Relaxed surfaces of Zr4N5 (C2/m)

Miller indices refer to the conventional cell with roughly a = 10.8 Å, b = 3.2 Å, c = 8.1 Å, beta = 122.2°. A slab's termination, or an adsorbate's site, needn't be the most stable one. Unless it was free, the lattice is the bulk crystal's, which may come from another functional.

A (201) slab with H added as an adsorbate (HN30Zr24), relaxed in RPBE with the first 28 atoms held:
55
Lattice="6.4925 0 0 1.6231 11.9996 0 0 0 23.5885" pbc="T T F"
N 1.623 9.132 6.302
N 4.869 9.132 6.302
N 1.623 6.155 6.812
N 4.869 6.155 6.812
Zr 3.246 7.87 6.759
Zr 6.493 7.87 6.759
Zr 3.246 4.741 7.304
Zr 6.493 4.741 7.304
N 1.623 3.081 7.457
N 4.869 3.081 7.457
Zr 3.246 1.532 7.778
Zr 6.493 1.532 7.778
N 3.246 11.954 7.943
N 6.493 11.954 7.943
Zr 1.623 10.291 7.981
Zr 4.869 10.291 7.981
N 3.246 8.89 8.598
N 6.493 8.89 8.598
N 3.246 4.898 9.349
N 6.493 4.898 9.349
Zr 1.623 3.471 9.849
Zr 4.869 3.471 9.849
N 3.246 1.824 9.869
N 6.493 1.824 9.869
Zr 1.623 0.252 10.404
Zr 4.869 0.252 10.404
N 1.623 10.675 10.544
N 4.869 10.675 10.544
Zr 3.24 9.09 10.692
Zr 6.498 9.091 10.693
Zr 3.244 5.88 11.243
Zr 6.494 5.878 11.245
N 1.623 7.517 11.193
N 4.869 7.519 11.194
N 1.624 4.443 11.738
N 4.868 4.441 11.735
N 1.643 0.476 12.497
N 4.85 0.477 12.498
Zr 4.869 10.983 13.007
N 6.485 9.415 13.149
Zr 1.623 11.052 13.117
N 3.254 9.416 13.154
Zr 1.622 7.804 13.31
Zr 4.87 7.798 13.303
N 3.246 6.255 13.629
N 6.493 6.258 13.642
Zr 1.628 4.63 13.771
Zr 4.864 4.627 13.769
Zr 1.589 1.525 14.291
Zr 4.904 1.524 14.292
N 3.246 3.146 14.269
N 6.492 3.141 14.258
N 6.493 0.214 14.797
N 3.246 0.154 14.899
H 4.869 11.578 15.747

A (201) slab with H added as an adsorbate (HN30Zr24), relaxed in RPBE with the first 28 atoms held:
55
Lattice="6.4925 0 0 1.6231 11.9996 0 0 0 23.5885" pbc="T T F"
N 1.623 9.132 6.302
N 4.869 9.132 6.302
N 1.623 6.155 6.812
N 4.869 6.155 6.812
Zr 3.246 7.87 6.759
Zr 6.493 7.87 6.759
Zr 3.246 4.741 7.304
Zr 6.493 4.741 7.304
N 1.623 3.081 7.457
N 4.869 3.081 7.457
Zr 3.246 1.532 7.778
Zr 6.493 1.532 7.778
N 3.246 11.954 7.943
N 6.493 11.954 7.943
Zr 1.623 10.291 7.981
Zr 4.869 10.291 7.981
N 3.246 8.89 8.598
N 6.493 8.89 8.598
N 3.246 4.898 9.349
N 6.493 4.898 9.349
Zr 1.623 3.471 9.849
Zr 4.869 3.471 9.849
N 3.246 1.824 9.869
N 6.493 1.824 9.869
Zr 1.623 0.252 10.404
Zr 4.869 0.252 10.404
N 1.623 10.675 10.544
N 4.869 10.675 10.544
Zr 3.232 9.098 10.688
Zr 6.507 9.099 10.688
Zr 3.219 5.924 11.24
Zr 6.52 5.924 11.239
N 1.623 7.54 11.244
N 4.869 7.557 11.199
N 1.623 4.506 11.721
N 4.869 4.453 11.676
N 1.628 0.473 12.477
N 4.865 0.474 12.485
Zr 1.624 11.06 13.121
Zr 4.869 11.078 13.108
N 3.233 9.409 13.162
N 6.506 9.409 13.164
Zr 4.87 7.826 13.279
N 3.356 6.256 13.45
N 6.383 6.256 13.45
Zr 1.623 7.807 13.453
Zr 4.869 4.612 13.704
Zr 1.623 4.689 13.863
Zr 1.623 1.53 14.298
Zr 4.87 1.496 14.328
N 3.226 3.235 14.261
N 6.513 3.235 14.259
N 3.243 0.254 14.774
N 6.496 0.256 14.775
H 1.623 6.529 15.116
